Relaxed surfaces of Cs2AgRhCl6 (Fm-3m)

Miller indices refer to the conventional cell with roughly a = 10.0 Å. A slab's termination, or an adsorbate's site, needn't be the most stable one. Unless it was free, the lattice is the bulk crystal's, which may come from another functional.

A (111) slab (6 Ag, 36 Cl, 12 Cs and 6 Rh atoms), relaxed in r2SCAN with the first 38 atoms held:
60
Lattice="7.203 0 0 0 12.476 0 0 0 34.0237" pbc="T T F"
Cl 3.602 0.133 12.507
Cl 1.916 3.052 12.507
Cl 5.287 3.052 12.507
Cl 0 6.371 12.507
Cl 1.685 9.29 12.507
Cl 5.518 9.29 12.507
Cs 0 0 12.601
Cs 3.602 6.238 12.601
Ag 0 4.159 14.071
Ag 3.602 10.397 14.071
Cs 3.602 2.079 15.542
Cs 0 8.317 15.542
Cl 0 1.946 15.636
Cl 1.916 5.265 15.636
Cl 5.287 5.265 15.636
Cl 3.602 8.184 15.636
Cl 1.685 11.503 15.636
Cl 5.518 11.503 15.636
Rh 0 0 17.012
Rh 3.602 6.238 17.012
Cl 1.685 0.973 18.388
Cl 5.518 0.973 18.388
Cl 3.602 4.292 18.388
Cl 1.916 7.211 18.388
Cl 5.287 7.211 18.388
Cl 0 10.53 18.388
Cs 0 4.159 18.482
Cs 3.602 10.397 18.482
Ag 3.602 2.079 19.952
Ag 0 8.317 19.952
Cs 0 0 21.423
Cs 3.602 6.238 21.423
Cl 1.685 3.186 21.517
Cl 5.518 3.186 21.517
Cl 0 6.105 21.517
Cl 1.916 9.424 21.517
Cl 5.287 9.424 21.517
Cl 3.602 12.343 21.517
Cl 0 9.944 9.408
Ag 0 12.351 9.425
Cl 2.018 1.282 9.55
Cl 5.185 1.282 9.55
Cs 0 4.262 9.66
Cs 3.602 10.203 9.729
Cl 3.602 4.08 9.838
Cl 1.671 7.261 9.81
Cl 5.532 7.261 9.81
Rh 3.602 2.138 11.106
Rh 0 8.247 11.095
Rh 0 4.229 22.929
Rh 3.602 10.338 22.918
Cl 1.671 5.214 24.213
Cl 5.532 5.214 24.213
Cl 3.602 8.395 24.186
Cs 3.602 2.273 24.294
Cs 0 8.214 24.364
Cl 2.018 11.194 24.474
Cl 5.185 11.194 24.474
Ag 0 0.125 24.598
Cl 0 2.532 24.615

A (111) slab (3 Ag, 18 Cl, 6 Cs and 3 Rh atoms), relaxed in r2SCAN with the first 15 atoms held:
30
Lattice="7.203 0 0 -3.6015 6.238 0 0 0 32.5534" pbc="T T F"
Cl 3.602 0.133 12.507
Cl 1.916 3.052 12.507
Cl 5.287 3.052 12.507
Cs 0 0 12.601
Ag 0 4.159 14.071
Cs 3.602 2.079 15.542
Cl 0 1.946 15.636
Cl -1.916 5.265 15.636
Cl 1.916 5.265 15.636
Rh 0 0 17.012
Cl 1.685 0.973 18.388
Cl 5.518 0.973 18.388
Cl 3.602 4.292 18.388
Cs 0 4.159 18.482
Ag 3.602 2.079 19.952
Ag 0 0 9.335
Cl 2.063 1.191 9.5
Cl 5.14 1.191 9.5
Cl 3.602 3.856 9.5
Cs 0 4.159 9.786
Rh 3.602 2.079 11.102
Cs 0 0 21.529
Cl -1.698 3.178 21.467
Cl 1.698 3.178 21.467
Cl 0 6.119 21.467
Rh 0 4.159 22.884
Cl 0 2.267 24.214
Cl -1.638 5.104 24.214
Cl 1.638 5.104 24.214
Cs 3.602 2.079 24.361

A (331) slab (5 Ag, 30 Cl, 10 Cs and 5 Rh atoms), relaxed in r2SCAN with the first 19 atoms held:
50
Lattice="7.203 0 0 3.6015 15.6986 0 0 0 29.0088" pbc="T T F"
Cl 7.203 2.637 12.714
Cs 3.602 2.479 12.752
Cl 5.287 10.354 12.864
Cl 9.119 10.354 12.864
Ag 0 0 13.336
Cl 1.685 5.344 13.808
Cl 5.518 5.344 13.808
Cs 7.203 13.22 13.92
Cl 3.602 13.061 13.958
Rh 3.602 10.741 14.504
Cs 7.203 8.262 15.089
Cl 3.602 8.421 15.051
Cl 1.916 0.44 15.201
Cl 5.287 0.44 15.201
Ag 3.602 5.784 15.673
Cl 5.287 11.128 16.145
Cl 9.119 11.128 16.145
Cl 3.602 3.146 16.295
Cs 7.203 3.305 16.257
Cl 5.553 14.068 8.158
Cl 8.853 14.068 8.158
Cl 3.602 1.092 8.624
Cs 7.203 1.199 8.925
Ag 3.602 3.266 9.679
Rh 7.203 14.65 9.679
Cl 1.637 4.659 10.421
Cl 5.566 4.659 10.421
Cl 7.203 12.401 10.51
Cs 3.602 12.495 10.482
Ag 7.203 9.904 11.219
Cl 5.524 15.325 11.322
Cl 8.882 15.325 11.322
Cl 7.203 7.332 11.536
Cs 3.602 7.374 11.731
Rh 7.203 4.954 12.154
Rh 3.602 0.849 16.889
Cl 1.71 6.368 17.42
Cl 5.493 6.368 17.42
Cl 7.203 14.151 17.521
Cs 3.602 14.271 17.459
Ag 7.203 11.627 17.869
Cl 1.961 1.26 18.469
Cl 5.242 1.26 18.469
Cs 3.602 8.995 18.724
Cl 7.203 9.266 18.698
Rh 7.203 6.742 19.135
Cl 7.203 4.494 19.583
Cs 3.602 4.273 19.811
Cl 1.632 7.072 20.724
Cl 5.571 7.072 20.724

A (110) slab (3 Ag, 18 Cl, 6 Cs and 3 Rh atoms), relaxed in r2SCAN:
30
Lattice="7.203 0 0 0 10.1866 0 0 0 26.9538" pbc="T T F"
Cl 1.962 0 8.201
Cl 5.241 0 8.201
Rh 3.602 0 9.831
Cs 0 2.339 9.816
Cl 3.602 2.444 9.822
Cl 3.602 7.743 9.822
Cs 0 7.847 9.816
Ag 3.602 5.093 10.13
Cl 1.907 0 11.575
Cl 5.296 0 11.575
Cl 1.629 5.093 11.76
Cl 5.574 5.093 11.76
Ag 0 0 13.477
Cs 3.602 2.49 13.477
Cl 0 2.721 13.477
Rh 0 5.093 13.477
Cl 0 7.466 13.477
Cs 3.602 7.697 13.477
Cl 1.629 5.093 15.193
Cl 5.574 5.093 15.193
Cl 1.907 0 15.378
Cl 5.296 0 15.378
Ag 3.602 5.093 16.823
Rh 3.602 0 17.123
Cs 0 2.339 17.138
Cl 3.602 2.444 17.132
Cl 3.602 7.743 17.132
Cs 0 7.847 17.138
Cl 1.962 0 18.753
Cl 5.241 0 18.753

A (100) slab (3 Ag, 18 Cl, 6 Cs and 3 Rh atoms), relaxed in r2SCAN:
30
Lattice="7.203 0 0 0 7.203 0 0 0 31.6599" pbc="T T F"
Cl 0 0 8.288
Cs 3.602 0 8.331
Rh 0 0 10.629
Cl 1.701 1.697 10.634
Cl 5.502 1.697 10.634
Cl 1.701 5.506 10.634
Cl 5.502 5.506 10.634
Ag 3.602 3.602 10.871
Cl 0 0 13.047
Cs 0 3.602 13.211
Cs 3.602 0 13.257
Cl 3.602 3.602 13.468
Ag 0 0 15.83
Cl 1.911 1.917 15.83
Cl 5.292 1.917 15.83
Rh 3.602 3.602 15.83
Cl 1.911 5.286 15.83
Cl 5.292 5.286 15.83
Cl 3.602 3.602 18.192
Cs 3.602 0 18.403
Cs 0 3.602 18.449
Cl 0 0 18.613
Ag 3.602 3.602 20.789
Rh 0 0 21.031
Cl 1.701 1.697 21.026
Cl 5.502 1.697 21.026
Cl 1.701 5.506 21.026
Cl 5.502 5.506 21.026
Cs 3.602 0 23.329
Cl 0 0 23.372
